HfTa3CN3 (Pm-3m)

This crystal was modelled from HfZr3CN3 (Pm-3m; itself a constructed crystal) by replacing Zr by Ta.

Our DFT code relaxed the cell in PBEsol, with our DFT code's soft PAW datasets, plane waves to 420 eV, Gaussian smearing of 0.1 eV. A copy was also relaxed with the machine-learned potential PET-OMAD-S and BEEF-vdW (VASP).

Computing times, on virtual CPUs of a shared AMD EPYC server
Method | k-points | One run
PBEsol (our DFT code) | 8×8×8 | 17 s on 1 CPU
BEEF-vdW (VASP) | 8×8×8 | not given
r2SCAN (our DFT code) | 8×8×8 | 30 s on 1 CPU
HSE06 (our DFT code) | 7×7×7 | 55 s on 4 CPUs
HSE03 (our DFT code) | 7×7×7 | 43 s on 4 CPUs
PET-OMAD-S | n/a | under 1 s on 1 CPU
One run is the wall time to compute the 8-atom cell from scratch, at fixed geometry with those k-points, plus any analysis of its bands, orbitals and charges, which differs between methods.

The formation energy's elemental references include diamond-cubic C. BEEF-vdW is a GGA with nonlocal correlation for dispersion forces, fitted with surface chemistry in mind. The density of states is a broadened average over interpolated bands, and can be 20% or more from the value at the Fermi level itself.

The crystal is cubic (Pm-3m). Its primitive cell in POSCAR format:
HfTa3CN3
1.0
4.4205 0 0
0 4.4205 0
0 0 4.4205
C N Ta Hf
1 3 3 1
Direct
0.5 0.5 0.5
0.5 0 0
0 0.5 0
0 0 0.5
0 0.5 0.5
0.5 0 0.5
0.5 0.5 0
0 0 0

Formation energy (eV/atom): PBEsol gives −1.176, PET-OMAD-S gives −1.213, BEEF-vdW gives −0.969
Volume per atom (Å³): PBEsol gives 10.80, PET-OMAD-S gives 10.76, BEEF-vdW gives 11.12
Bulk modulus (GPa): PBEsol gives 336, PET-OMAD-S gives 305
Density of states at E_F (states/eV per atom): PBEsol gives 0.39, BEEF-vdW gives 0.41
Shear modulus (GPa): PBEsol gives 172, PET-OMAD-S gives 152

It has no band gap in PBEsol, and the states at the Fermi level are mainly Ta d. It has none in HSE06 or HSE03 either. Local-orbital LDA in the program SIESTA disagrees on the formation energy, giving −1.557 eV/atom.

At 0 K, PBEsol finds no imaginary vibration in a supercell of 216 atoms, though r2SCAN in our DFT code finds an imaginary vibration in a supercell of 216 atoms, which may only come from too few k-points.